Relaxed point defects in GaAl3Sb4 (P-43m)

Each is one defect in a periodic cell, named by the atoms that it adds and removes. Nearby atoms may have rearranged, and its site needn't be the most stable one. Unless it was free, the lattice is the bulk crystal's, which may come from another functional.

Si in place of one Sb atom (Al36Ga12Sb47Si, charge -1), relaxed in r2SCAN+rVV10:
96
Lattice="6.1459 12.2918 6.1459 6.1459 6.1459 -12.2918 -6.1459 12.2918 -6.1459" pbc="T T T"
Al -0.004 15.384 -15.361
Sb 1.552 16.929 -13.848
Al 3.104 9.218 -12.292
Ga 0.002 12.29 -12.289
Al -3.07 15.362 -12.286
Al 3.067 15.373 -12.302
Ga -0.006 18.432 -12.314
Al 3.077 21.507 -12.312
Sb 1.536 13.826 -10.753
Sb -1.527 16.909 -10.76
Sb 4.616 16.906 -10.761
Sb 1.532 19.966 -10.773
Sb 4.613 23.048 -10.767
Sb 4.646 10.735 -10.734
Al 6.268 9.095 -9.336
Al 3.101 6.134 -9.214
Al 0.005 9.216 -9.215
Al -3.069 12.28 -9.191
Al 3.088 12.273 -9.224
Al -0.011 15.356 -9.202
Al 6.154 15.363 -9.219
Al 3.067 18.431 -9.22
Al 0.004 21.502 -9.22
Al 6.15 21.51 -9.219
Al 3.076 24.576 -9.217
Sb 4.636 7.705 -7.708
Sb 7.66 10.73 -7.708
Sb 1.532 10.762 -7.672
Sb 4.613 13.827 -7.682
Sb -1.562 13.851 -7.656
Sb 1.527 16.908 -7.67
Sb 7.68 16.908 -7.674
Sb 4.609 19.971 -7.682
Sb 7.684 23.046 -7.672
Sb 1.528 23.052 -7.672
Sb 4.615 26.119 -7.682
Al 3.089 9.21 -6.155
Ga -0.023 12.286 -6.152
Ga 6.162 12.277 -6.166
Ga 0.002 6.144 -6.143
Al -3.07 9.238 -6.149
Al 3.071 15.356 -6.141
Al 9.244 15.381 -6.138
Ga -0.021 18.423 -6.13
Ga 6.156 18.447 -6.14
Al 3.069 21.503 -6.136
Ga -6.001 12.433 -6.001
Al -3.19 15.241 -6.023
Sb 1.538 7.68 -4.61
Sb -1.556 10.783 -4.594
Sb 4.622 10.763 -4.618
Si -4.602 13.833 -4.602
Sb 1.519 13.821 -4.614
Sb 7.69 13.823 -4.625
Sb -1.562 16.876 -4.632
Sb 4.62 16.906 -4.619
Sb 10.798 16.941 -4.642
Sb 1.521 19.969 -4.602
Sb 7.7 19.975 -4.606
Sb 4.612 23.052 -4.61
Al -3.195 12.399 -3.195
Al 3.067 6.127 -3.057
Al -0.011 9.227 -3.078
Al 3.072 12.285 -3.078
Al -0.022 15.361 -3.069
Al 6.155 15.358 -3.076
Al -3.067 18.415 -3.066
Al 3.074 18.431 -3.069
Al 0 3.072 -3.042
Al 0.008 21.526 -3.048
Sb -1.566 13.798 -1.566
Sb 1.558 4.589 -1.499
Sb -1.532 7.677 -1.532
Sb 4.61 7.681 -1.533
Sb 1.531 10.759 -1.53
Sb 4.611 13.825 -1.537
Sb 1.526 16.901 -1.533
Sb 7.682 16.906 -1.534
Sb -1.534 19.97 -1.535
Sb 4.61 19.973 -1.531
Sb 1.504 23.087 -1.495
Ga -0.001 6.127 -0.001
Al 3.072 9.217 0.008
Ga -0.013 12.299 -0.012
Ga 6.152 12.301 0.011
Al 3.073 15.364 0.005
Ga 0.004 18.441 0.004
Sb 1.536 7.668 1.536
Sb 4.618 10.763 1.533
Sb 1.536 13.817 1.536
Sb 4.621 16.9 1.538
Sb 1.536 19.985 1.536
Sb 7.686 13.829 1.554
Al 3.091 12.295 3.092
Al 3.073 18.434 3.074
Sb 4.646 13.795 4.645

Be in place of one Ga atom (Al36BeGa11Sb48, charge -1), relaxed in r2SCAN+rVV10:
96
Lattice="6.1459 12.2918 6.1459 6.1459 6.1459 -12.2918 -6.1459 12.2918 -6.1459" pbc="T T T"
Sb 1.533 16.903 -13.845
Al 3.071 15.367 -12.3
Ga -0.002 18.437 -12.313
Al 3.075 21.508 -12.298
Sb 4.61 10.746 -10.758
Sb 1.534 13.828 -10.759
Sb -1.532 16.909 -10.771
Sb 4.617 16.906 -10.763
Sb 1.529 19.967 -10.765
Sb 4.619 23.055 -10.767
Al 6.178 9.176 -9.262
Al 6.112 27.696 -9.262
Al 3.075 12.283 -9.222
Al -0.007 15.361 -9.216
Al 6.154 15.37 -9.212
Al 3.075 18.436 -9.216
Al 0.004 21.512 -9.217
Al 6.154 21.511 -9.218
Al 3.078 24.585 -9.22
Sb 4.606 7.686 -7.7
Sb 7.671 10.746 -7.694
Sb 1.522 10.763 -7.678
Sb -1.555 13.832 -7.686
Sb 4.611 13.826 -7.681
Sb 1.527 16.91 -7.675
Sb 7.696 16.907 -7.68
Sb 4.615 19.974 -7.676
Sb 7.689 23.04 -7.666
Sb 1.53 23.062 -7.673
Sb 4.621 26.129 -7.695
Al 3.075 9.216 -6.152
Ga 6.162 12.294 -6.15
Al 9.261 21.467 -6.175
Ga -0.022 12.291 -6.148
Al -3.116 15.322 -6.113
Al 3.075 15.366 -6.141
Al 9.266 15.406 -6.114
Ga -0.004 18.44 -6.131
Ga 6.167 18.443 -6.144
Al 3.069 21.509 -6.137
Ga 6.142 24.582 -6.148
Sb -4.718 13.73 -4.718
Sb 10.856 17.009 -4.712
Sb 1.533 7.683 -4.612
Sb -1.554 10.758 -4.615
Sb 4.618 10.765 -4.62
Sb 1.527 13.821 -4.617
Sb 7.697 13.839 -4.624
Sb -1.547 16.893 -4.622
Sb 4.62 16.916 -4.617
Sb 1.522 19.984 -4.595
Sb 7.694 19.979 -4.604
Sb 4.6 23.061 -4.606
Al 3.07 6.137 -3.072
Al -0.009 9.222 -3.077
Al -3.12 12.322 -3.12
Al 3.076 12.29 -3.071
Al -0.007 15.362 -3.071
Al 6.155 15.363 -3.077
Al -3.07 18.431 -3.07
Al 3.072 18.439 -3.068
Al 9.258 18.402 -3.113
Al 6.139 21.506 -3.076
Al 0.031 21.553 -3.026
Al 3.032 24.548 -3.035
Sb -1.551 13.815 -1.551
Sb 1.535 4.6 -1.536
Sb -1.534 7.671 -1.535
Sb 4.611 7.68 -1.536
Sb 1.529 10.76 -1.531
Sb 4.616 13.828 -1.531
Sb 1.526 16.909 -1.528
Sb 7.686 16.916 -1.547
Sb -1.541 19.986 -1.541
Sb 4.598 19.984 -1.526
Sb 1.435 23.155 -1.437
Ga 0.002 6.13 0.002
Al 3.079 9.224 0.007
Ga 0 12.302 0
Ga 6.148 12.296 0.021
Al 3.074 15.365 0.008
Al 9.217 15.361 -0.008
Ga 6.143 18.436 -0.004
Ga 0.001 18.458 0.001
Al 3.029 21.549 -0.034
Be 0.001 24.577 0.002
Sb 1.532 7.679 1.532
Sb 4.611 10.761 1.549
Sb 1.548 13.816 1.547
Sb 7.689 13.834 1.546
Sb 4.626 16.893 1.543
Sb 1.538 19.988 1.539
Al 3.12 12.326 3.12
Al 6.117 15.32 3.115
Al 3.068 18.427 3.068
Sb 4.719 13.729 4.718

Hg in place of one Al atom (Al35Ga12HgSb48, charge -1), relaxed in r2SCAN+rVV10:
96
Lattice="6.1459 12.2918 6.1459 6.1459 6.1459 -12.2918 -6.1459 12.2918 -6.1459" pbc="T T T"
Al 0.001 15.369 -15.362
Al 3.082 24.584 -15.341
Sb 1.526 16.92 -13.825
Sb 4.596 19.972 -13.833
Al 3.072 9.233 -12.296
Ga 0.003 12.293 -12.295
Ga 6.115 12.294 -12.298
Al -3.076 15.36 -12.284
Al 3.067 15.368 -12.3
Ga -0.032 18.43 -12.288
Ga 6.137 18.441 -12.297
Al 3.075 21.526 -12.285
Sb 4.562 10.808 -10.811
Sb 1.526 13.838 -10.766
Sb 7.675 13.809 -10.758
Sb 4.616 16.901 -10.762
Sb 1.528 19.965 -10.77
Sb 7.676 19.964 -10.754
Sb 4.623 23.053 -10.756
Sb -1.536 16.891 -10.742
Al 0.012 9.212 -9.216
Hg 6.142 9.217 -9.218
Al -3.058 12.281 -9.221
Al 3.066 12.292 -9.239
Al 0.007 15.358 -9.222
Al 6.149 15.353 -9.217
Al 3.07 18.433 -9.225
Al 0 21.504 -9.226
Al 6.146 21.513 -9.22
Al 3.074 24.58 -9.218
Al 9.216 24.576 -9.218
Sb 1.548 10.75 -7.676
Sb -1.508 13.818 -7.698
Sb 4.616 13.811 -7.682
Sb 1.534 16.903 -7.679
Sb 7.68 16.902 -7.676
Sb 4.614 19.968 -7.686
Sb 10.762 19.967 -7.671
Sb 1.528 23.049 -7.68
Sb 7.667 23.047 -7.687
Sb 4.608 26.12 -7.681
Sb 4.553 7.628 -7.634
Sb 7.727 10.808 -7.627
Al -3.066 9.214 -6.15
Ga -6.111 12.283 -6.153
Ga 0.009 12.281 -6.154
Al -3.061 15.328 -6.155
Al 3.08 15.353 -6.151
Ga 0.001 6.146 -6.132
Al 3.066 9.184 -6.128
Ga 6.179 12.299 -6.135
Al 9.231 15.367 -6.135
Ga -0.009 18.425 -6.148
Ga 6.156 18.442 -6.141
Al 3.076 21.504 -6.15
Sb -4.562 13.775 -4.66
Sb 1.524 7.67 -4.581
Sb -1.511 10.747 -4.624
Sb 4.621 10.758 -4.629
Sb 1.534 13.822 -4.612
Sb 7.68 13.849 -4.59
Sb -1.544 16.9 -4.616
Sb 4.616 16.903 -4.621
Sb 10.77 16.919 -4.616
Sb 1.535 19.957 -4.626
Sb 7.695 19.968 -4.607
Sb 4.623 23.044 -4.622
Al 0.003 3.067 -3.061
Al 3.066 6.123 -3.059
Al -0.005 9.212 -3.069
Al -3.065 12.273 -3.099
Al 3.072 12.269 -3.079
Al -0.006 15.359 -3.074
Al 6.132 15.361 -3.055
Al 3.075 18.426 -3.075
Al 0.019 21.504 -3.085
Al 9.211 18.413 -3.047
Sb 1.542 23.038 -1.554
Sb 1.527 4.606 -1.51
Sb -1.545 7.693 -1.548
Sb 4.608 7.679 -1.538
Sb 1.526 10.755 -1.528
Sb 4.595 13.815 -1.535
Sb 1.528 16.904 -1.532
Sb 7.655 16.892 -1.52
Sb -1.518 19.991 -1.541
Sb 4.615 19.964 -1.538
Al 3.067 9.208 0.009
Ga 6.144 12.29 0.001
Al 3.067 15.358 0.006
Ga 0 18.443 0
Sb 4.616 10.756 1.531
Sb 7.679 13.818 1.539
Sb 4.612 16.898 1.535
Sb 1.535 19.975 1.532
Al 3.08 12.286 3.081

Hg in place of one Al atom (Al35Ga12HgSb48, atomic moments summing to 0.5 μB), loosely relaxed in r2SCAN+rVV10:
96
Lattice="6.1459 12.2918 6.1459 6.1459 6.1459 -12.2918 -6.1459 12.2918 -6.1459" pbc="T T T"
Al 3.072 12.305 -15.363
Al 0.002 15.38 -15.361
Sb 1.527 16.923 -13.82
Sb 4.602 19.987 -13.828
Al 3.071 9.256 -12.296
Ga 0.003 12.309 -12.293
Ga 6.127 12.329 -12.291
Al 3.073 15.385 -12.294
Ga -0.014 18.442 -12.277
Al 3.079 21.547 -12.284
Sb 4.567 10.821 -10.809
Sb 7.679 13.835 -10.753
Sb 1.523 13.851 -10.762
Sb 4.618 16.921 -10.764
Sb 1.533 19.984 -10.766
Sb 7.679 19.986 -10.754
Sb 4.626 23.068 -10.753
Sb -1.539 16.903 -10.737
Al 0.008 9.232 -9.217
Hg 6.144 9.242 -9.217
Al -3.064 12.304 -9.219
Al 3.071 12.322 -9.235
Al 9.227 12.317 -9.195
Al 0.002 15.378 -9.211
Al 6.15 15.384 -9.215
Al 3.073 18.454 -9.224
Al 6.148 21.531 -9.217
Al 3.075 24.596 -9.218
Sb 1.546 10.771 -7.684
Sb -1.524 13.834 -7.678
Sb 4.62 13.835 -7.681
Sb 1.533 16.922 -7.679
Sb 7.682 16.922 -7.674
Sb 4.615 19.984 -7.685
Sb 10.761 19.984 -7.67
Sb 1.531 23.063 -7.678
Sb 7.669 23.066 -7.686
Sb 4.609 26.133 -7.678
Sb 4.561 7.613 -7.636
Sb 7.723 10.819 -7.625
Ga -6.126 12.292 -6.16
Al 3.081 15.381 -6.15
Al 3.072 3.086 -6.141
Ga 0.001 6.163 -6.137
Al -3.068 9.23 -6.147
Al 3.081 9.225 -6.145
Ga 0.011 12.305 -6.149
Ga 6.173 12.326 -6.136
Al -3.077 15.371 -6.138
Al 9.227 15.381 -6.14
Ga -0.004 18.447 -6.144
Ga 6.154 18.461 -6.142
Al 3.077 21.522 -6.148
Sb -4.569 13.76 -4.655
Sb 1.536 7.685 -4.601
Sb -1.506 10.757 -4.626
Sb 4.624 10.775 -4.626
Sb 1.538 13.842 -4.616
Sb 7.682 13.858 -4.594
Sb -1.54 16.919 -4.61
Sb 4.619 16.922 -4.619
Sb 10.768 16.922 -4.618
Sb 1.537 19.975 -4.623
Sb 7.692 19.987 -4.611
Sb 4.621 23.063 -4.619
Al 0.003 3.087 -3.062
Al 3.073 6.154 -3.06
Al 0.007 9.233 -3.072
Al 6.149 9.232 -3.078
Al -3.055 12.283 -3.083
Al 3.074 12.296 -3.079
Al -0.004 15.376 -3.072
Al 6.132 15.375 -3.063
Al 3.075 18.446 -3.072
Al 9.204 18.426 -3.063
Al 0.011 21.52 -3.086
Sb 1.541 23.047 -1.555
Sb 1.522 4.63 -1.512
Sb -1.537 7.706 -1.547
Sb 4.611 7.698 -1.531
Sb 1.53 10.775 -1.53
Sb 4.602 13.83 -1.533
Sb 1.53 16.917 -1.533
Sb 7.653 16.903 -1.522
Sb -1.518 20 -1.535
Sb 4.618 19.981 -1.537
Al 3.071 9.236 0.007
Ga -0.001 12.316 -0.001
Ga 6.149 12.306 0.001
Al 3.071 15.377 0.003
Ga 0.002 18.454 0.002
Sb 4.617 10.777 1.533
Sb 7.678 13.836 1.539
Sb 4.614 16.917 1.535
Sb 1.535 19.986 1.532
Al 3.079 12.309 3.08

Pd in place of one Al atom (Al17Ga6PdSb24, charge -1), relaxed in r2SCAN+rVV10:
48
Lattice="-6.1459 -6.1459 6.1459 -6.1459 6.1459 6.1459 -6.1459 0 -12.2918" pbc="T T T"
Sb -7.659 -1.453 -10.73
Al -9.184 0.128 -9.193
Sb -10.684 -1.5 -7.684
Sb -7.729 1.747 -7.626
Sb -10.795 4.628 -7.637
Al -9.098 -3.092 -6.245
Ga -6.179 0.118 -6.189
Ga -12.259 -6.033 -6.108
Ga -12.335 -0.133 -6.098
Al -9.34 3.063 -6.042
Sb -10.714 -4.401 -4.661
Sb -7.644 -1.515 -4.659
Sb -10.826 1.442 -4.557
Sb -4.608 1.54 -4.585
Pd -12.296 -3.114 -3.073
Al -15.321 -0.119 -3.101
Al -9.267 -0.124 -3.05
Al -3.074 -0.019 -3.071
Al -12.295 3.082 -3.074
Al -6.214 3.073 -3.105
Sb -13.758 1.441 -1.59
Sb -7.729 1.501 -1.562
Sb -10.785 4.692 -1.563
Sb -7.653 -4.592 -1.508
Sb -10.726 -1.76 -1.504
Sb -4.61 -1.549 -1.516
Ga -12.245 -0.135 -0.054
Ga -6.168 0.002 -0.007
Al -9.251 3.098 -0.048
Al -9.138 -3.081 0.099
Sb -13.895 -1.495 1.543
Sb -10.766 1.512 1.483
Sb -4.643 1.553 1.508
Sb -7.687 4.597 1.518
Sb -7.627 -1.519 1.596
Al -15.402 0.127 3.047
Al -12.279 3.073 3.048
Al -6.081 -3.07 3.104
Al -9.223 0.029 3.074
Al -6.164 3.071 3.098
Sb -7.684 -4.604 4.589
Sb -10.814 -1.523 4.553
Sb -7.676 1.512 4.664
Al -9.3 -3.079 6.051
Ga -12.276 0.002 6.15
Al -9.194 3.098 6.193
Sb -7.715 -1.753 7.65
Sb -10.714 1.502 7.706

Pd in place of one Al atom (Al17Ga6PdSb24, charge +1, atomic moments summing to 1.1 μB), relaxed in r2SCAN+rVV10:
48
Lattice="-6.1459 -6.1459 6.1459 -6.1459 6.1459 6.1459 -6.1459 0 -12.2918" pbc="T T T"
Sb -7.673 -1.502 -10.746
Sb -10.721 -1.503 -7.697
Sb -7.695 1.645 -7.647
Sb -10.786 4.633 -7.642
Al -9.158 -3.045 -6.206
Ga -6.11 0.058 -6.164
Ga -12.285 -0.056 -6.136
Al -9.28 3.104 -6.083
Sb -10.752 -4.491 -4.629
Sb -7.653 -1.515 -4.648
Sb -10.79 1.491 -4.593
Sb -4.611 1.545 -4.583
Pd -12.299 -3.075 -3.067
Al -15.353 -0.054 -3.057
Al -9.236 -0.056 -3.094
Al -3.074 -0.022 -3.071
Al -12.293 3.082 -3.073
Al -6.19 3.069 -3.073
Sb -13.8 1.496 -1.556
Sb -10.753 -1.649 -1.514
Sb -4.609 -1.551 -1.526
Sb -7.713 1.5 -1.543
Sb -10.764 4.645 -1.548
Ga -12.304 -0.056 -0.021
Ga -6.155 -0.012 -0.013
Al -9.228 3.076 -0.023
Al -9.166 -3.114 0.054
Sb -7.658 -1.527 1.549
Sb -10.752 1.506 1.498
Sb -4.65 1.545 1.522
Sb -7.685 4.596 1.529
Sb -13.865 -1.497 1.555
Al -3.048 0.076 3.048
Al -12.275 3.069 3.046
Al -6.106 -3.076 3.069
Al -9.223 -0.006 3.071
Al -15.387 0.079 3.097
Al -6.166 3.071 3.101
Sb -7.682 -4.598 4.586
Sb -10.784 -1.532 4.593
Sb -13.787 1.544 4.627
Sb -7.689 1.505 4.643
Al -9.272 -3.111 6.094
Ga -6.178 -6.084 6.163
Ga -12.287 -0.017 6.155
Al -9.213 3.073 6.169
Sb -7.691 -1.644 7.664
Sb -10.732 1.498 7.684

Pd in place of one Al atom (Al17Ga6PdSb24, charge -3), relaxed in r2SCAN+rVV10:
48
Lattice="-6.1459 -6.1459 6.1459 -6.1459 6.1459 6.1459 -6.1459 0 -12.2918" pbc="T T T"
Sb -7.67 -1.501 -10.745
Al -9.206 0.001 -9.127
Sb -7.629 1.583 -7.73
Sb -10.771 -1.548 -7.625
Ga -6.272 -0.002 -6.154
Al -9.203 2.991 -6.171
Al -9.255 -3.159 -6.098
Sb -13.777 -1.585 -4.551
Sb -7.737 -1.553 -4.566
Sb -10.777 1.525 -4.596
Sb -4.636 1.52 -4.64
Sb -10.835 -4.564 -4.542
Pd -12.302 -3.067 -3.061
Al -3.086 0.035 -3.066
Al -12.303 3.06 -3.061
Al -6.185 -3.056 -3.032
Al -9.268 -0.008 -2.993
Sb -16.866 -1.555 -1.562
Sb -10.821 -1.585 -1.573
Sb -7.738 -4.605 -1.527
Sb -4.63 -1.505 -1.514
Sb -13.822 1.52 -1.527
Sb -7.672 1.575 -1.527
Sb -10.786 4.646 -1.527
Al -9.262 -2.999 -0.002
Ga -18.335 -0.003 0.019
Ga -12.233 -0.025 -0.024
Ga -6.151 0.043 0.031
Al -9.24 3.109 0
Sb -13.829 -1.547 1.502
Sb -4.573 1.539 1.545
Sb -7.679 4.643 1.532
Sb -7.683 -1.508 1.566
Sb -10.786 1.585 1.556
Al -12.288 -3.052 3.044
Al -15.4 0.002 2.999
Al -6.169 -3.052 3.123
Al -9.226 0.062 3.083
Al -6.129 3.089 3.051
Sb -10.769 -1.507 4.601
Sb -7.667 1.583 4.612
Sb -7.679 -4.627 4.654
Ga -12.306 0.043 6.131
Al -9.19 -2.999 6.168
Ga -6.216 -0.023 6.194
Al -9.215 3.107 6.166
Sb -10.785 1.573 7.691
Al -9.188 -0.009 9.158

Pd in place of one Al atom (Al17Ga6PdSb24, charge -2, atomic moments summing to 0.6 μB), relaxed in r2SCAN+rVV10:
48
Lattice="-6.1459 -6.1459 6.1459 -6.1459 6.1459 6.1459 -6.1459 0 -12.2918" pbc="T T T"
Sb -7.659 -1.483 -10.743
Al -9.185 0.064 -9.167
Sb -10.717 -1.527 -7.666
Sb -7.673 1.66 -7.678
Sb -10.757 4.602 -7.677
Al -9.169 -3.132 -6.18
Ga -6.221 0.052 -6.171
Ga -12.221 -6.097 -6.123
Al -9.271 3.019 -6.11
Sb -10.765 -4.49 -4.61
Sb -7.682 -1.545 -4.617
Sb -10.8 1.475 -4.581
Sb -4.618 1.523 -4.613
Pd -12.292 -3.079 -3.074
Al -6.154 -3.072 -3.066
Al -3.077 0 -3.07
Al -12.293 3.067 -3.073
Al -6.18 3.077 -3.109
Al -9.264 -0.076 -3.028
Sb -13.783 1.475 -1.567
Sb -7.703 1.531 -1.55
Sb -7.692 -4.604 -1.519
Sb -10.76 -1.675 -1.53
Sb -4.62 -1.531 -1.516
Sb -10.783 4.664 -1.546
Ga -12.234 -0.083 -0.041
Ga -6.161 0.019 0.008
Al -9.243 3.099 -0.028
Al -9.192 -3.047 0.053
Sb -13.863 -1.525 1.518
Sb -10.773 1.543 1.515
Sb -4.603 1.541 1.518
Sb -7.68 4.617 1.52
Sb -7.65 -1.517 1.581
Al -15.399 0.06 3.022
Al -6.116 -3.067 3.108
Al -9.22 0.043 3.075
Al -6.143 3.074 3.066
Sb -7.675 -4.622 4.614
Sb -10.792 -1.52 4.565
Sb -7.664 1.543 4.635
Al -9.247 -3.046 6.094
Ga -12.287 0.015 6.134
Ga -6.198 -0.087 6.186
Al -9.2 3.097 6.175
Sb -7.681 -1.672 7.678
Sb -10.744 1.529 7.693
Al -9.179 -0.072 9.17

Pd in place of one Al atom (Al17Ga6PdSb24, atomic moments summing to 0.6 μB), relaxed in r2SCAN+rVV10:
48
Lattice="-6.1459 -6.1459 6.1459 -6.1459 6.1459 6.1459 -6.1459 0 -12.2918" pbc="T T T"
Sb -7.67 -1.456 -10.731
Al -9.21 0.104 -9.203
Sb -10.724 -1.506 -7.695
Sb -7.793 1.716 -7.59
Sb -10.8 4.643 -7.632
Al -9.092 -3.047 -6.267
Ga -6.154 0.111 -6.189
Ga -12.285 -6.037 -6.106
Ga -12.31 -0.111 -6.09
Al -9.346 3.109 -6.021
Sb -10.649 -4.434 -4.696
Sb -7.642 -1.503 -4.662
Sb -10.824 1.479 -4.564
Sb -13.802 -1.708 -4.548
Pd -12.294 -3.287 -3.074
Al -15.338 -0.077 -3.064
Al -9.252 -0.08 -3.086
Al -3.073 -0.014 -3.071
Al -12.294 3.102 -3.075
Al -6.181 3.069 -3.073
Sb -10.789 -1.712 -1.593
Sb -13.763 1.48 -1.587
Sb -7.728 1.504 -1.556
Sb -10.774 4.688 -1.56
Sb -4.611 -1.55 -1.529
Ga -12.277 -0.109 -0.063
Al -9.187 -3.098 0.025
Ga -6.165 -0.003 -0.016
Al -9.245 3.094 -0.035
Sb -7.67 -1.527 1.542
Sb -10.764 1.497 1.478
Sb -4.654 1.544 1.518
Sb -7.684 4.595 1.531
Sb -10.753 -4.599 1.553
Sb -13.859 -1.499 1.557
Al -12.278 3.069 3.036
Al -6.114 -3.073 3.07
Al -9.222 0.012 3.072
Al -15.375 0.103 3.062
Al -6.164 3.068 3.11
Sb -7.684 -4.595 4.595
Sb -10.771 -1.531 4.602
Sb -13.782 1.543 4.63
Sb -7.677 1.496 4.668
Al -9.251 -3.096 6.123
Ga -12.274 -0.007 6.161
Al -9.197 3.094 6.181
Sb -10.715 1.505 7.699

Pd in place of one Al atom (Al17Ga6PdSb24, charge +2, atomic moments summing to 0.5 μB), relaxed in r2SCAN+rVV10:
48
Lattice="-6.1459 -6.1459 6.1459 -6.1459 6.1459 6.1459 -6.1459 0 -12.2918" pbc="T T T"
Sb -7.695 -1.509 -10.738
Sb -7.762 1.62 -7.677
Sb -10.808 4.657 -7.618
Al -9.153 -3.024 -6.199
Ga -6.082 0.073 -6.206
Ga -12.276 -0.057 -6.099
Al -9.284 3.126 -6.091
Sb -7.634 -1.49 -4.671
Sb -10.689 -4.518 -4.602
Sb -10.789 1.52 -4.601
Sb -13.836 -1.606 -4.518
Pd -12.299 -3.151 -3.07
Al -9.191 0 -3.141
Al -3.073 -0.014 -3.074
Al -12.294 3.093 -3.073
Al -6.143 3.064 -3.059
Al -15.396 0.003 -3.008
Sb -10.756 -1.613 -1.624
Sb -10.745 4.634 -1.554
Sb -4.612 -1.546 -1.543
Sb -13.797 1.523 -1.543
Sb -7.699 1.517 -1.544
Al -9.186 -3.133 -0.018
Ga -12.306 -0.058 -0.049
Ga -6.16 -0.018 -0.024
Al -9.214 3.075 -0.009
Sb -10.746 -4.593 1.538
Sb -13.817 -1.524 1.538
Sb -7.694 -1.532 1.506
Sb -10.743 1.488 1.487
Sb -4.68 1.532 1.54
Sb -7.675 4.601 1.544
Al -3.109 0.026 3.045
Al -12.269 3.069 3.018
Al -6.152 -3.081 3.053
Al -15.33 0.026 3.102
Al -9.22 -0.019 3.07
Al -6.174 3.07 3.129
Sb -7.696 -4.588 4.61
Sb -10.747 -1.535 4.63
Sb -4.625 -1.531 4.615
Sb -13.76 1.533 4.607
Sb -7.694 1.484 4.66
Ga -6.213 -6.07 6.2
Al -9.255 -3.127 6.165
Ga -12.277 -0.02 6.164
Al -9.222 3.072 6.155
Sb -10.744 1.518 7.686

Cu in place of one Ga atom (Al18CuGa5Sb24, charge +1, atomic moments summing to 1.6 μB), relaxed in r2SCAN+rVV10:
48
Lattice="-6.1459 -6.1459 6.1459 -6.1459 6.1459 6.1459 -6.1459 0 -12.2918" pbc="T T T"
Sb -7.691 1.536 -7.672
Al -9.231 -3.086 -6.152
Ga -6.156 -0.007 -6.142
Al -9.238 3.093 -6.138
Sb -10.802 -4.677 -4.661
Sb -7.696 -1.536 -4.615
Sb -10.764 1.538 -4.615
Sb -4.623 1.537 -4.614
Al -12.307 -3.097 -3.092
Al -6.154 -3.077 -3.081
Al -9.223 0.002 -3.072
Al -3.084 -0.004 -3.069
Al -12.283 3.101 -3.092
Al -6.154 3.067 -3.069
Sb -7.685 -4.607 -1.538
Sb -16.951 -1.472 -1.484
Sb -10.76 -1.548 -1.549
Sb -4.632 -1.526 -1.53
Sb -13.829 1.546 -1.549
Sb -7.683 1.532 -1.523
Sb -10.763 4.624 -1.529
Al -9.226 -3.078 -0.001
Ga -12.298 -0.008 -0.023
Ga -6.158 -0.005 0.015
Cu -0.01 -0.001 0.003
Al -9.228 3.071 0
Sb -13.818 -1.526 1.529
Sb -7.688 -1.547 1.545
Sb -1.514 -1.477 1.492
Sb -10.769 1.529 1.524
Sb -7.69 4.627 1.528
Sb -4.626 1.546 1.551
Al -6.147 -3.096 3.087
Al -15.367 -0.007 3.067
Al -9.228 -0.002 3.07
Al -3.082 0.003 3.074
Al -6.175 3.1 3.091
Sb -10.756 -1.541 4.61
Sb -4.625 -1.541 4.616
Sb -7.69 1.535 4.618
Sb -7.649 -4.676 4.661
Ga -12.295 -0.009 6.133
Ga -6.151 0.003 6.147
Al -9.216 3.091 6.139
Al -9.219 -3.088 6.153
Sb -7.683 -1.535 7.678
Sb -10.767 1.532 7.674
Al -9.227 0.004 9.219
